Relaxed structures: P-6m2 WC(10-10) on Pm-3m LaPd3(110)

6 cells of WC(10-10) on 2 of LaPd3(110), with [1-210] along [1-10]; the film is strained by +1.8% and −1.5% in the plane and +0.0% along its normal. The learned potential PET-MAD placed the film on the substrate, for up to three pairs of terminations. DFT then relaxed up to 6 Å on each side of the interface, with the rest of the substrate held and the rest of the film rigid, and the same atoms of each slab alone.

The strained slab of P-6m2 WC(10-10) alone (30 C and 30 W atoms), relaxed in r2SCAN+rVV10:
60
Lattice="0 5.9167 0 -8.3675 0 0 0 0 24" pbc="T T F"
C -7.662 1.485 6.674
C -4.872 1.485 6.674
C -2.083 1.485 6.674
C -7.662 4.444 6.675
C -4.872 4.444 6.674
C -2.083 4.444 6.674
W -6.267 0.006 7.285
W -3.478 0.006 7.285
W -0.689 0.006 7.285
W -6.267 2.965 7.285
W -3.478 2.965 7.285
W -0.689 2.965 7.285
C -7.662 0.006 9.002
C -4.872 0.006 9.002
C -2.083 0.006 9.002
C -7.662 2.965 9.002
C -4.872 2.965 9.002
C -2.083 2.965 9.002
W -6.267 1.486 9.825
W -3.478 1.486 9.825
W -0.689 1.486 9.825
W -6.267 4.444 9.825
W -3.478 4.444 9.825
W -0.689 4.444 9.825
C -7.662 1.486 11.503
C -4.873 1.486 11.503
C -2.083 1.486 11.503
C -7.662 4.444 11.503
C -4.873 4.444 11.503
C -2.083 4.444 11.503
W -6.267 0.006 12.337
W -3.478 0.006 12.337
W -0.689 0.006 12.337
W -6.267 2.965 12.337
W -3.478 2.965 12.337
W -0.689 2.965 12.337
C -7.666 0.007 14.017
C -4.877 0.007 14.017
C -2.087 0.007 14.017
C -7.666 2.966 14.017
C -4.877 2.966 14.017
C -2.087 2.966 14.017
W -6.269 1.486 14.867
W -3.479 1.486 14.867
W -0.69 1.486 14.867
W -6.269 4.444 14.867
W -3.479 4.444 14.867
W -0.69 4.444 14.867
C -7.665 1.485 16.575
C -4.876 1.485 16.575
C -2.087 1.485 16.575
C -7.665 4.443 16.575
C -4.876 4.443 16.575
C -2.087 4.443 16.575
W -6.27 0.005 17.293
W -3.481 0.005 17.293
W -0.691 0.005 17.293
W -6.27 2.964 17.293
W -3.481 2.964 17.293
W -0.691 2.964 17.293

The interface (30 C, 8 La, 24 Pd and 30 W atoms), relaxed in r2SCAN+rVV10:
92
Lattice="0 5.9167 0 -8.3675 0 0 0 0 38.4" pbc="T T F"
Pd -6.277 0.977 7.469
Pd -2.094 0.977 7.469
La -8.363 2.943 8.384
La -4.179 2.943 8.384
Pd -4.184 5.822 8.742
Pd 0 5.822 8.742
Pd -6.275 4.38 10.001
Pd -2.091 4.38 10.001
Pd -6.274 1.546 10.104
Pd -2.09 1.546 10.104
Pd -8.365 2.982 11.463
Pd -4.182 2.982 11.463
La -4.183 5.916 11.548
La 0 5.916 11.548
Pd -6.276 1.479 12.993
Pd -2.092 1.479 12.993
Pd -6.276 4.438 12.993
Pd -2.092 4.438 12.993
La -4.184 2.981 14.431
La -0.001 2.981 14.432
Pd -8.313 0.03 14.536
Pd -4.241 0.029 14.536
Pd -2.094 1.436 15.883
Pd -2.094 4.585 15.885
Pd -6.277 1.535 16.038
Pd -6.278 4.513 16.002
Pd -4.021 3.089 17.234
Pd -0.172 3.091 17.237
La -8.318 0.043 17.703
La -4.237 0.04 17.703
Pd -2.097 1.92 18.541
Pd -6.28 3.079 18.508
C -2.1 0.163 20.148
C -7.688 0.12 20.194
C -4.88 0.12 20.194
C -7.656 3.088 20.184
C -4.912 3.088 20.185
C -2.101 3.073 20.284
W -6.284 1.589 20.901
W -3.5 1.603 20.933
W -0.7 1.603 20.933
W -6.284 4.582 20.91
W -3.498 4.572 20.898
W -0.702 4.572 20.898
C -7.669 1.607 22.601
C -4.899 1.607 22.601
C -2.1 1.606 22.611
C -7.678 4.566 22.588
C -4.891 4.566 22.588
C -2.1 4.567 22.588
W -6.284 0.128 23.436
W -3.496 0.128 23.428
W -0.705 0.127 23.428
W -6.284 3.086 23.431
W -3.496 3.088 23.429
W -0.705 3.088 23.429
C -7.679 0.129 25.108
C -4.89 0.129 25.108
C -2.1 0.129 25.108
C -7.679 3.088 25.108
C -4.89 3.088 25.108
C -2.1 3.088 25.108
W -6.284 1.608 25.942
W -3.495 1.608 25.942
W -0.706 1.608 25.942
W -6.284 4.567 25.942
W -3.495 4.567 25.942
W -0.706 4.567 25.942
C -7.683 1.609 27.622
C -4.894 1.609 27.622
C -2.104 1.609 27.622
C -7.683 4.567 27.622
C -4.894 4.567 27.622
C -2.104 4.567 27.622
W -6.286 0.129 28.472
W -3.496 0.129 28.472
W -0.707 0.129 28.472
W -6.286 3.087 28.472
W -3.496 3.087 28.472
W -0.707 3.087 28.472
C -7.683 0.128 30.18
C -4.893 0.128 30.18
C -2.104 0.128 30.18
C -7.683 3.087 30.18
C -4.893 3.087 30.18
C -2.104 3.087 30.18
W -6.287 1.607 30.898
W -3.498 1.607 30.898
W -0.708 1.607 30.898
W -6.287 4.566 30.898
W -3.498 4.566 30.898
W -0.708 4.566 30.898

The interface (30 C, 8 La, 24 Pd and 30 W atoms), relaxed in r2SCAN+rVV10:
92
Lattice="0 5.9167 0 -8.3675 0 0 0 0 38.4" pbc="T T F"
Pd -6.272 1.39 7.686
Pd -2.088 1.39 7.686
Pd -6.273 4.548 7.688
Pd -2.089 4.548 7.688
La -8.367 2.969 8.74
La -4.183 2.969 8.74
Pd -8.364 0.011 8.931
Pd -4.18 0.011 8.931
Pd -6.274 1.533 10.444
Pd -2.09 1.533 10.444
Pd -6.274 4.392 10.443
Pd -2.09 4.392 10.443
La -4.184 0.003 11.803
La 0 0.003 11.803
Pd -8.365 2.963 11.855
Pd -4.181 2.963 11.855
Pd -6.269 1.476 13.335
Pd -2.091 1.473 13.327
Pd -6.269 4.446 13.335
Pd -2.091 4.449 13.328
Pd -8.344 0.002 14.78
Pd -4.196 0.002 14.785
La -8.351 2.96 14.782
La -4.186 2.96 14.796
Pd -2.074 1.477 16.194
Pd -2.075 4.442 16.194
Pd -6.274 1.479 16.255
Pd -6.274 4.441 16.255
La -4.099 0.001 17.723
La -0.046 0.001 17.73
Pd -3.46 2.959 18.224
Pd -0.579 2.959 18.213
C -2.026 0 19.899
C -2.021 2.959 19.931
C -7.646 2.959 19.957
C -4.769 2.959 19.957
C -7.585 0 20.053
C -4.83 0 20.062
W -6.208 1.48 20.687
W -3.415 1.478 20.71
W -0.632 1.479 20.71
W -6.208 4.437 20.687
W -3.415 4.44 20.71
W -0.632 4.439 20.71
C -7.599 1.481 22.382
C -4.815 1.482 22.382
C -2.024 1.481 22.38
C -7.599 4.436 22.382
C -4.815 4.436 22.382
C -2.024 4.437 22.38
W -6.207 0 23.207
W -3.419 0 23.22
W -0.628 0 23.22
W -6.207 2.959 23.215
W -3.417 2.959 23.217
W -0.629 2.959 23.217
C -7.602 0.001 24.892
C -4.813 0.001 24.892
C -2.024 0.001 24.892
C -7.602 2.959 24.892
C -4.813 2.959 24.892
C -2.024 2.959 24.892
W -6.207 1.48 25.727
W -3.418 1.48 25.727
W -0.629 1.48 25.727
W -6.207 4.438 25.727
W -3.418 4.438 25.727
W -0.629 4.438 25.727
C -7.606 1.48 27.407
C -4.817 1.48 27.407
C -2.027 1.48 27.407
C -7.606 4.439 27.407
C -4.817 4.439 27.407
C -2.027 4.439 27.407
W -6.209 0 28.256
W -3.42 0 28.256
W -0.63 0 28.256
W -6.209 2.959 28.256
W -3.42 2.959 28.256
W -0.63 2.959 28.256
C -7.606 0 29.965
C -4.816 0 29.965
C -2.027 0 29.965
C -7.606 2.958 29.965
C -4.816 2.958 29.965
C -2.027 2.958 29.965
W -6.21 1.478 30.683
W -3.421 1.478 30.683
W -0.631 1.478 30.683
W -6.21 4.437 30.683
W -3.421 4.437 30.683
W -0.631 4.437 30.683
